Relaxed structures from a DFT study of these cases:
- an O vacancy with added 2 F near the interface of amorphous HfO2 on amorphous InGa3Zn2O8
- an O vacancy near the interface of amorphous HfO2 on amorphous InGa3Zn2O8

They can include metastable forms and reference structures, such as a clean host or a free molecule. Learned potentials proposed many of the starting structures, and made any amorphous part.

A periodic cell (F2Ga30Hf40In10O159Zn20, charge +1, net moment 1 μB), relaxed in r2SCAN:
261
Lattice="11 0 0 0 11 0 0 0 25.96" pbc="T T T"
Ga 0.911 4.819 0.205
O 0.642 1.298 0.355
Ga 1.843 9.327 0.551
O 4.546 5.72 0.744
O 4.306 10.976 0.652
O 0.61 7.987 0.791
O 3.492 8.445 0.907
Zn 4.783 1.876 0.988
O 10.3 5.81 0.952
In 9.73 2.441 1.07
O 7.71 9.942 1.335
Zn 7.293 0.843 1.716
O 1.858 5.485 1.699
O 7.206 5.861 1.711
Zn 7.106 7.958 1.792
In 9.796 9.819 1.832
O 1.04 10.339 1.928
Ga 1.403 1.284 2.105
O 6.233 2.621 2.142
Zn 5.721 4.574 2.084
Ga 4.516 9.769 2.089
O 3.162 2.01 2.166
Ga 0.526 6.76 2.275
O 9.073 7.774 2.338
O 0.593 3.024 2.356
O 9.342 0.868 2.461
Ga 8.913 5.609 2.54
In 3.48 6.762 2.459
O 8.917 3.721 2.562
Zn 2.65 3.82 2.704
O 5.243 8.076 2.86
O 5.775 0.06 2.973
O 1.716 7.859 3.158
O 4.244 4.899 3.386
O 3.353 10.161 3.475
Zn 7.559 2.873 3.627
O 10.603 5.791 3.569
Zn 4.053 1.006 3.699
Ga 1.512 9.671 3.725
Ga 0.158 4.053 3.86
O 1.169 0.768 4.045
O 10.289 9.661 3.996
O 8.179 6.065 4.298
In 10.075 0.812 4.493
In 9.055 7.967 4.494
Ga 6.745 10.674 4.467
O 1.89 4.225 4.569
Ga 5.444 7.915 4.711
O 7.098 8.911 4.702
O 8.007 1.011 4.924
O 3.443 6.896 4.881
O 10.232 2.972 5.028
O 6.615 3.576 5.106
O 3.685 2.003 5.242
Ga 3.44 5.053 5.154
Ga 7.193 5.221 5.552
O 1.594 9.346 5.584
O 5.874 6.47 5.719
O 5.846 0.285 5.954
In 1.873 1.356 5.979
Zn 5.056 2.934 6.146
Ga 2.72 8.04 6.098
O 4.532 8.734 6.318
O 9.697 7.95 6.476
O 10.792 0.384 6.551
Ga 7.429 1.172 6.748
Zn 10.98 9.375 6.655
Ga 10.391 3.442 6.793
O 4.056 4.551 6.835
Ga 4.677 10.439 7.064
O 1.019 2.729 7.308
O 7.868 5.242 7.298
O 10.454 5.193 7.282
O 2.978 0.105 7.369
Zn 5.593 7.274 7.404
O 6.273 2.364 7.576
O 9.048 2.364 7.582
Ga 9.05 6.668 7.628
O 1.958 7.484 7.681
O 8.273 10.82 7.775
Ga 9.901 0.667 8.211
Zn 0.858 5.937 8.222
O 7.338 7.704 8.229
O 5.709 10.461 8.575
In 7.633 3.655 8.691
Ga 4.178 4.72 8.748
O 0.307 9.908 8.665
Ga 7.366 9.49 8.813
O 4.47 6.709 8.876
Ga 2.124 10.431 8.861
Zn 1.723 2.72 9.015
Zn 5.425 1.554 9.156
O 3.714 2.943 9.164
O 10.115 6.947 9.236
Ga 2.764 7.461 9.412
O 3.371 9.242 9.516
O 5.947 4.68 9.586
O 2.274 5.547 9.566
O 1.901 0.848 9.982
Ga 10.623 8.745 9.996
O 9.889 1.097 10.062
O 7.106 2.112 10.104
O 8.85 9.443 10.107
In 6.272 6.698 10.165
O 8.742 4.23 10.485
O 6.311 8.888 10.451
O 1.256 7.902 10.591
Ga 4.756 9.938 10.635
O 1.06 3.256 10.738
Ga 9.444 5.929 10.711
O 4.766 0.751 10.752
Ga 8.261 1.008 10.988
Zn 0.466 0.465 11.161
In 3.292 2.095 11.192
O 8.08 6.982 11.2
Ga 1.761 4.952 11.335
Zn 7.139 3.497 11.619
Ga 7.821 8.932 11.636
O 3.403 4.119 11.716
O 10.834 5.322 11.752
O 10.973 9.646 11.833
In 10.279 3.101 11.946
O 5.087 6.643 11.88
O 7.541 10.811 12.167
O 4.323 9.378 12.325
O 8.407 2.181 12.5
Ga 4.725 5.029 12.549
Ga 1.061 8.132 12.492
O 1.955 6.384 12.774
O 0.115 1.317 12.878
O 2.907 1.13 12.983
O 5.964 3.794 13.054
Zn 5.538 8.102 13.128
O 7.404 8.455 13.332
O 1.352 3.842 13.369
O 10.546 7.518 13.505
Zn 10.302 10.453 13.453
Zn 3.369 10.319 13.598
F 8.768 5.543 13.808
Hf 0.15 5.599 13.856
O 2.075 8.681 14.032
Hf 7.32 0.819 14.073
O 10.304 3.725 14.085
Hf 1.66 2.038 14.2
O 4.152 5.29 14.317
Zn 8.767 7.606 14.312
Hf 3.103 6.972 14.655
O 8.827 10.738 14.691
O 5.623 1.824 14.905
O 4.871 7.926 14.941
O 0.291 10.56 15.1
Hf 5.151 3.759 15.195
O 6.165 10.45 15.239
O 8.404 2.155 15.33
O 1.533 5.806 15.303
O 3.038 10.814 15.442
O 3.102 2.913 15.484
Hf 8.713 4.141 15.542
O 6.88 4.881 15.603
F 10.06 5.853 15.781
O 0.691 1.864 15.951
Hf 9.926 0.843 16.096
O 8.044 7.804 16.091
Hf 1.498 9.435 16.17
Hf 4.73 0.529 16.32
Hf 6.214 8.69 16.348
O 2.681 7.641 16.594
O 10.992 8.031 16.777
O 0.186 4.075 17.07
O 5.234 3.89 17.188
Hf 0.858 6.196 17.191
Hf 1.939 2.979 17.251
O 8.511 4.316 17.496
O 4.777 9.718 17.49
O 9.989 10.377 17.515
O 5.489 7.14 17.564
O 6.083 1.12 17.714
Hf 6.781 5.525 17.805
Hf 9.12 8.425 17.769
O 3.544 1.691 17.864
O 9.572 1.843 17.864
O 2.1 10.051 17.922
O 7.386 9.542 17.974
O 2.33 4.869 18.065
Hf 3.691 8.057 18.421
O 1.084 1.75 18.697
O 8.204 6.774 18.661
Hf 10.12 3.642 18.787
Hf 5.302 2.734 18.875
O 10.778 5.75 18.884
O 1.7 7.466 18.995
Hf 10.195 0.453 19.238
Hf 6.596 10.959 19.341
Hf 2.717 0.431 19.365
O 6.116 4.678 19.457
O 10.136 8.356 19.558
O 3.902 6.463 19.718
O 7.013 2.046 19.851
O 4.71 0.892 20.018
Hf 1.844 5.595 19.988
O 3.456 9.4 20.021
O 8.837 4.475 20.109
O 8.501 10.771 20.146
O 0.826 10.709 20.211
O 0.764 3.897 20.288
O 4.181 3.399 20.448
Hf 9.467 6.413 20.411
O 9.885 2.087 20.472
Hf 0.918 8.707 20.543
O 6.247 9.729 20.986
O 2.409 1.555 21.156
Hf 4.802 5.276 21.189
Hf 7.732 3.227 21.307
O 0.436 6.724 21.286
O 8.121 7.632 21.333
Hf 0.607 2.296 21.515
O 2.719 5.548 21.787
Hf 8.205 9.57 21.847
Hf 4.44 8.997 21.859
Hf 4.255 1.972 22.032
O 6.688 4.849 21.989
O 5.368 7.137 22.034
O 10.349 9.405 21.965
O 2.342 8.393 22.085
O 9.163 5.571 22.384
O 6.277 2.109 22.499
O 4.261 10.913 22.515
O 4.3 3.939 22.915
Hf 7.293 6.616 22.938
O 8.742 2.772 22.994
O 0.512 3.462 23.12
Hf 1.687 6.737 23.097
O 0.475 0.913 23.216
O 7.311 8.646 23.521
O 8.751 10.721 23.508
Hf 10.744 10.132 23.775
Hf 9.68 4.372 23.909
O 3.21 1.677 24.02
O 0.392 8.173 23.978
O 4.32 8.878 24.009
Hf 7.132 2.162 24.408
O 3.157 6.334 24.415
O 0.366 5.76 24.516
O 5.855 5.925 24.483
Hf 3.958 10.818 24.55
O 6.102 0.263 24.666
Hf 1.302 2.161 24.654
O 8.583 6.422 24.674
Hf 4.184 4.453 24.797
O 1.94 10.255 24.941
O 8.083 3.854 25.134
Hf 7.546 9.942 25.162
O 5.455 2.967 25.403
Hf 10.24 7.325 25.399
Hf 4.692 7.425 25.366
O 10.723 3.473 25.527
O 2.373 3.794 25.482
O 9.655 9.374 25.535
Zn 7.255 5.436 25.822
O 8.226 1.211 25.882
O 6.348 8.356 25.957

A periodic cell (F2Ga30Hf40In10O159Zn20, charge +1, net moment 1 μB), relaxed in r2SCAN:
261
Lattice="11 0 0 0 11 0 0 0 25.96" pbc="T T T"
O 6.345 8.336 -0.002
Ga 0.894 4.806 0.214
O 0.642 1.293 0.361
Ga 1.829 9.314 0.561
O 4.534 5.706 0.739
O 4.289 10.971 0.654
O 0.613 7.959 0.782
O 3.482 8.44 0.913
Zn 4.766 1.872 0.998
O 10.284 5.793 0.951
In 9.719 2.437 1.081
O 7.688 9.94 1.334
Zn 7.277 0.842 1.72
O 1.847 5.477 1.702
O 7.191 5.858 1.705
Zn 7.09 7.954 1.806
In 9.775 9.816 1.84
O 1.019 10.329 1.927
Ga 1.391 1.281 2.117
O 6.217 2.617 2.14
Zn 5.712 4.57 2.098
Ga 4.5 9.769 2.101
O 3.149 2.009 2.178
Ga 0.512 6.75 2.278
O 9.064 7.77 2.33
O 0.575 3.023 2.358
O 9.323 0.863 2.463
Ga 8.894 5.596 2.545
In 3.464 6.76 2.477
O 8.882 3.711 2.558
Zn 2.649 3.82 2.719
O 5.227 8.076 2.867
O 5.756 0.06 2.977
O 1.697 7.856 3.156
O 4.236 4.908 3.395
O 3.331 10.164 3.477
Zn 7.536 2.863 3.642
O 10.584 5.782 3.566
Zn 4.038 1.006 3.72
Ga 1.49 9.666 3.728
Ga 0.157 4.051 3.87
O 1.15 0.764 4.043
O 10.269 9.658 3.994
O 8.156 6.063 4.292
In 10.056 0.812 4.498
In 9.038 7.962 4.493
Ga 6.729 10.674 4.472
O 1.886 4.236 4.569
Ga 5.426 7.921 4.724
O 7.085 8.91 4.691
O 7.984 1.02 4.921
O 3.425 6.905 4.885
O 10.212 2.975 5.025
O 6.573 3.582 5.101
Ga 3.432 5.063 5.178
O 3.664 1.998 5.264
Ga 7.171 5.218 5.549
O 1.571 9.341 5.582
O 5.861 6.474 5.722
O 5.83 0.274 5.96
In 1.854 1.331 5.992
Ga 2.703 8.043 6.114
Zn 5.017 2.956 6.184
O 4.518 8.727 6.331
O 10.769 0.377 6.541
O 9.67 7.952 6.474
Zn 10.963 9.366 6.661
Ga 7.409 1.173 6.752
Ga 10.372 3.444 6.793
O 4.043 4.582 6.863
Ga 4.661 10.434 7.076
O 0.994 2.716 7.3
O 7.85 5.245 7.291
O 10.439 5.197 7.275
O 2.952 0.073 7.372
Zn 5.555 7.232 7.423
O 6.261 2.368 7.575
O 9.03 2.362 7.577
Ga 9.027 6.67 7.628
O 1.933 7.497 7.692
O 8.252 10.817 7.774
Ga 9.884 0.661 8.209
Zn 0.829 5.933 8.248
O 7.304 7.707 8.239
O 5.686 10.48 8.589
In 7.619 3.66 8.688
O 0.28 9.923 8.66
Ga 4.139 4.707 8.83
Ga 7.338 9.495 8.821
O 4.447 6.7 8.915
Ga 2.108 10.415 8.879
Zn 1.696 2.708 9.007
O 3.697 2.895 9.092
Zn 5.397 1.557 9.158
O 10.089 6.956 9.227
Ga 2.731 7.455 9.43
O 3.359 9.236 9.546
O 5.954 4.685 9.605
O 2.229 5.553 9.578
O 1.894 0.837 9.989
Ga 10.598 8.759 9.992
O 9.871 1.108 10.054
O 7.088 2.115 10.096
O 8.834 9.455 10.11
In 6.26 6.714 10.18
O 8.73 4.243 10.488
O 6.291 8.909 10.468
O 1.215 7.935 10.586
O 1.078 3.237 10.741
Ga 9.436 5.948 10.715
Ga 4.735 9.959 10.662
O 4.746 0.774 10.782
Ga 8.251 1.022 10.985
Zn 0.447 0.502 11.161
In 3.276 2.139 11.18
O 8.075 7.005 11.206
O 3.59 4.211 11.439
Ga 1.819 4.911 11.406
Zn 7.086 3.493 11.596
Ga 7.812 8.944 11.643
O 10.822 5.334 11.746
In 10.23 3.163 11.946
O 5.13 6.69 11.928
O 10.966 9.677 11.86
O 7.525 10.824 12.157
O 4.308 9.452 12.374
O 8.371 2.198 12.499
Ga 4.753 5.053 12.535
Ga 1.039 8.147 12.501
O 2.005 6.476 12.753
O 0.063 1.375 12.865
O 2.809 1.257 13.008
O 5.971 3.804 13.085
O 1.531 4.027 13.18
Zn 5.534 8.17 13.152
O 7.411 8.49 13.35
O 10.561 7.481 13.519
Zn 10.329 10.495 13.47
Zn 3.298 10.445 13.574
F 8.698 5.583 13.807
Hf 0.169 5.537 13.85
Hf 7.311 0.816 14.055
Hf 1.531 2.313 14.084
O 2.056 8.725 14.058
O 10.273 3.722 14.166
O 4.113 5.271 14.284
Zn 8.789 7.625 14.298
Hf 3.088 6.971 14.606
O 8.834 10.758 14.673
O 5.599 1.8 14.891
O 4.863 7.901 14.954
Hf 5.107 3.742 15.177
O 0.28 10.592 15.152
O 8.348 2.146 15.339
O 1.54 5.819 15.31
O 6.201 10.423 15.255
Hf 8.645 4.149 15.433
O 3.081 2.924 15.456
O 3.096 10.762 15.478
O 6.803 4.903 15.626
F 10.093 5.798 15.804
O 0.658 1.951 15.904
Hf 9.906 0.873 16.082
O 8.051 7.791 16.09
Hf 1.553 9.473 16.123
Hf 4.782 0.491 16.319
Hf 6.208 8.647 16.34
O 2.66 7.619 16.597
O 10.97 8.081 16.754
Hf 2.001 2.82 17.203
O 5.191 3.839 17.185
O 0.41 4.118 17.196
Hf 0.862 6.33 17.168
O 8.596 4.325 17.416
O 4.788 9.674 17.493
O 9.911 10.406 17.514
O 5.492 7.102 17.579
O 6.122 1.089 17.727
Hf 6.796 5.497 17.78
Hf 9.094 8.435 17.767
O 3.589 1.623 17.865
O 9.627 1.883 17.859
O 2.142 9.98 17.938
O 2.279 4.803 18.046
O 7.364 9.504 18.001
Hf 3.686 8.047 18.402
O 1.123 1.616 18.644
O 8.198 6.757 18.655
Hf 10.112 3.651 18.814
Hf 5.324 2.701 18.873
O 10.781 5.759 18.872
O 1.685 7.457 18.991
Hf 10.221 0.449 19.221
Hf 2.742 0.367 19.374
O 6.128 4.641 19.436
Hf 6.616 10.936 19.361
O 3.833 6.341 19.642
O 10.123 8.346 19.555
O 7.033 2.028 19.864
O 4.726 0.862 20.029
Hf 1.798 5.589 20.008
O 3.495 9.35 20.031
O 8.819 4.467 20.09
O 0.831 10.678 20.224
O 8.523 10.758 20.155
O 0.775 3.853 20.259
O 4.187 3.363 20.439
Hf 9.441 6.413 20.393
O 9.907 2.083 20.456
Hf 0.89 8.691 20.561
O 6.258 9.727 21.017
O 2.408 1.533 21.146
Hf 4.774 5.239 21.171
Hf 7.717 3.224 21.32
O 0.412 6.699 21.291
O 8.114 7.625 21.334
Hf 0.61 2.27 21.531
O 2.696 5.537 21.787
Hf 4.447 8.987 21.874
Hf 8.21 9.564 21.858
Hf 4.249 1.952 22.035
O 6.658 4.836 21.978
O 5.342 7.116 21.985
O 10.352 9.383 21.979
O 2.33 8.376 22.085
O 9.129 5.538 22.364
O 6.27 2.102 22.501
O 4.25 10.903 22.524
O 4.279 3.926 22.907
Hf 7.274 6.601 22.928
O 8.738 2.755 22.993
O 0.507 3.455 23.114
Hf 1.677 6.727 23.112
O 0.469 0.901 23.22
O 7.295 8.629 23.52
O 8.751 10.703 23.519
Hf 10.747 10.116 23.794
Hf 9.663 4.366 23.909
O 3.196 1.664 24.023
O 0.381 8.156 23.987
O 4.312 8.863 24.017
Hf 7.12 2.151 24.416
O 3.147 6.326 24.416
O 0.348 5.746 24.516
O 5.839 5.92 24.469
Hf 3.942 10.805 24.56
O 6.091 0.248 24.668
Hf 1.292 2.157 24.662
O 8.575 6.405 24.655
Hf 4.174 4.442 24.795
O 1.921 10.237 24.943
O 8.06 3.852 25.122
Hf 7.534 9.927 25.165
O 5.438 2.954 25.399
Hf 10.224 7.311 25.408
Hf 4.68 7.413 25.384
O 10.706 3.46 25.524
O 2.36 3.79 25.479
O 9.646 9.36 25.544
Zn 7.239 5.436 25.818
O 8.216 1.207 25.883

A periodic cell (F2Ga30Hf40In10O159Zn20, charge +3, net moment 1 μB), relaxed in r2SCAN:
261
Lattice="11 0 0 0 11 0 0 0 25.96" pbc="T T T"
O 6.387 8.362 0.027
Ga 0.891 4.828 0.2
O 0.621 1.308 0.368
Ga 1.831 9.331 0.558
O 4.326 10.981 0.649
O 4.563 5.727 0.729
O 0.497 8.077 0.865
O 3.483 8.447 0.894
Zn 4.755 1.897 0.97
O 10.278 5.834 0.962
In 9.743 2.418 1.091
O 7.64 9.975 1.301
Zn 7.241 0.866 1.716
O 1.855 5.502 1.675
O 7.208 5.847 1.686
Zn 7.079 7.909 1.8
In 9.833 9.779 1.817
O 1.083 10.364 1.94
Ga 1.411 1.292 2.12
O 6.223 2.608 2.144
Zn 5.724 4.564 2.08
Ga 4.517 9.777 2.092
O 3.165 2.025 2.171
Ga 0.545 6.758 2.284
O 8.965 7.818 2.327
O 9.301 0.801 2.442
O 0.584 3.026 2.38
O 8.877 3.688 2.549
Ga 8.909 5.569 2.537
In 3.497 6.76 2.457
Zn 2.653 3.835 2.715
O 5.255 8.08 2.851
O 5.802 0.07 2.976
O 1.748 7.859 3.144
O 4.26 4.905 3.382
O 3.382 10.169 3.494
O 10.588 5.796 3.556
Zn 4.066 1.024 3.711
Zn 7.552 2.847 3.664
Ga 1.534 9.667 3.731
Ga 0.176 4.062 3.894
O 10.299 9.619 3.97
O 1.162 0.755 4.053
O 8.162 6.035 4.278
In 10.069 0.777 4.492
In 9.028 7.949 4.5
Ga 6.739 10.66 4.494
O 1.907 4.282 4.558
Ga 5.426 7.895 4.725
O 7.081 8.895 4.708
O 8.001 1.007 4.92
O 3.475 6.916 4.876
O 10.224 2.96 5.018
O 6.601 3.541 5.14
Ga 3.471 5.069 5.175
O 3.667 1.997 5.258
Ga 7.195 5.193 5.558
O 1.605 9.331 5.585
O 5.878 6.441 5.717
O 5.846 0.274 5.981
In 1.873 1.284 5.997
Ga 2.737 8.034 6.122
Zn 5.022 2.927 6.194
O 4.55 8.711 6.355
O 10.77 0.339 6.539
O 9.693 7.915 6.466
Zn 10.985 9.328 6.653
Ga 7.431 1.18 6.755
Ga 10.384 3.405 6.793
O 4.051 4.556 6.867
Ga 4.69 10.415 7.095
O 1.011 2.678 7.296
O 7.877 5.207 7.299
O 10.47 5.157 7.276
O 2.983 0.055 7.384
Zn 5.592 7.205 7.421
O 6.253 2.345 7.61
O 9.023 2.333 7.57
Ga 9.065 6.628 7.625
O 1.974 7.449 7.69
O 8.246 10.79 7.759
Ga 9.882 0.619 8.198
Zn 0.886 5.872 8.226
O 7.34 7.666 8.23
O 0.314 9.858 8.645
O 5.692 10.466 8.64
In 7.638 3.639 8.713
Ga 4.154 4.683 8.82
Ga 7.384 9.45 8.808
O 4.493 6.678 8.919
Ga 2.126 10.366 8.872
Zn 1.721 2.642 8.997
O 3.741 2.848 9.134
Zn 5.398 1.569 9.19
O 10.121 6.904 9.225
Ga 2.773 7.41 9.428
O 3.384 9.197 9.548
O 5.959 4.644 9.63
O 2.305 5.484 9.56
O 1.889 0.782 9.977
O 9.863 1.061 10.031
Ga 10.638 8.693 9.972
O 7.081 2.075 10.113
O 8.879 9.396 10.071
In 6.297 6.667 10.188
O 8.743 4.202 10.517
O 6.354 8.853 10.456
O 1.255 7.868 10.589
Ga 4.806 9.916 10.586
O 1.133 3.171 10.737
Ga 9.489 5.904 10.722
O 4.771 0.743 10.797
Ga 8.259 0.967 10.991
Zn 0.43 0.415 11.137
In 3.23 2.072 11.218
O 8.117 6.954 11.233
Ga 1.828 4.851 11.385
O 3.558 4.124 11.572
Ga 7.893 8.891 11.621
Zn 7.08 3.454 11.652
O 10.916 5.297 11.691
In 10.231 3.14 11.938
O 5.143 6.663 11.937
O 10.939 9.584 11.868
O 7.609 10.731 12.174
O 4.455 9.428 12.346
O 8.31 2.12 12.5
Ga 1.002 8.035 12.49
Ga 4.76 5.029 12.581
O 10.943 1.326 12.794
O 2.025 6.354 12.779
O 2.742 0.976 12.907
O 5.986 3.807 13.146
Zn 5.617 8.112 13.147
O 1.356 3.74 13.282
O 7.478 8.456 13.356
O 10.521 7.318 13.477
Zn 10.295 10.464 13.462
Zn 3.307 10.251 13.556
O 9.833 4.021 13.879
Hf 0.266 5.428 13.868
O 2.012 8.659 14.007
Hf 7.343 0.811 14.073
Hf 1.498 1.962 14.11
F 7.936 5.752 14.155
O 4.098 5.253 14.319
Zn 8.815 7.543 14.383
Hf 3.104 6.979 14.641
O 8.881 10.757 14.739
O 5.626 1.785 14.881
O 4.897 7.901 14.94
O 0.452 10.855 15.027
Hf 4.946 3.666 15.231
O 6.199 10.414 15.238
O 8.358 2.179 15.319
O 3.056 2.641 15.312
Hf 8.473 4.218 15.409
O 1.603 5.777 15.359
O 3.135 10.605 15.455
F 10.104 5.776 15.681
O 0.562 2.172 15.911
O 6.555 4.637 16.037
Hf 9.926 0.99 16.086
O 8.031 7.74 16.18
Hf 1.479 9.531 16.152
Hf 4.739 0.502 16.281
Hf 6.222 8.693 16.366
O 2.647 7.691 16.592
O 10.939 8.101 16.666
Hf 2.172 2.958 17.178
O 4.372 3.66 17.179
O 0.483 4.19 17.224
Hf 0.87 6.364 17.173
O 8.706 4.488 17.374
O 10.097 10.468 17.468
O 5.503 7.179 17.623
O 4.827 9.729 17.55
O 6.075 1.188 17.68
O 3.484 1.434 17.802
Hf 9.148 8.543 17.767
O 9.56 1.937 17.869
Hf 6.935 5.685 17.855
O 7.438 9.646 17.924
O 2.075 9.994 17.954
O 2.261 4.917 18.099
Hf 3.677 8.107 18.407
O 1.122 1.784 18.66
O 8.253 6.919 18.738
Hf 5.226 2.738 18.819
Hf 10.147 3.713 18.782
O 10.783 5.837 18.878
O 1.68 7.513 18.986
Hf 10.203 0.527 19.215
O 6.061 4.642 19.231
Hf 6.592 0.014 19.312
Hf 2.685 0.423 19.379
O 10.167 8.447 19.546
O 3.836 6.435 19.68
O 6.998 2.073 19.837
O 4.692 0.94 20.008
O 8.794 4.542 20.028
Hf 1.789 5.661 20.029
O 3.42 9.408 20.048
O 8.513 10.81 20.122
O 0.795 10.782 20.247
O 0.729 3.955 20.318
O 4.168 3.425 20.427
Hf 9.487 6.462 20.417
O 9.866 2.159 20.461
Hf 0.93 8.778 20.547
O 6.246 9.77 20.957
O 2.4 1.603 21.166
Hf 4.747 5.292 21.165
Hf 7.758 3.237 21.268
O 0.429 6.794 21.306
O 8.143 7.671 21.345
Hf 0.595 2.322 21.522
O 2.699 5.594 21.812
Hf 8.201 9.614 21.818
O 6.668 4.887 21.858
Hf 4.447 9.034 21.859
Hf 4.246 2 22.018
O 5.348 7.159 21.988
O 10.349 9.429 21.983
O 2.339 8.442 22.119
O 9.136 5.55 22.353
O 6.276 2.161 22.487
O 4.255 10.946 22.514
O 4.29 3.971 22.901
Hf 7.266 6.624 22.891
O 8.739 2.775 22.983
O 0.505 3.479 23.133
Hf 1.68 6.794 23.122
O 0.46 0.935 23.224
O 7.262 8.672 23.491
O 8.726 10.755 23.494
Hf 10.732 10.155 23.785
Hf 9.67 4.376 23.896
O 3.2 1.703 24.029
O 0.388 8.206 24.027
O 4.344 8.902 24.017
Hf 7.112 2.177 24.381
O 5.846 5.952 24.448
O 3.148 6.371 24.441
O 0.347 5.787 24.525
O 6.086 0.293 24.638
O 8.563 6.447 24.639
Hf 3.939 10.844 24.55
Hf 1.288 2.175 24.662
Hf 4.166 4.464 24.79
O 1.933 10.272 24.952
O 8.062 3.863 25.109
Hf 7.524 9.96 25.094
O 5.442 2.987 25.394
Hf 10.204 7.332 25.406
Hf 4.684 7.436 25.357
O 10.698 3.485 25.537
O 2.358 3.814 25.475
O 9.602 9.396 25.53
Zn 7.239 5.446 25.789
O 8.178 1.205 25.917
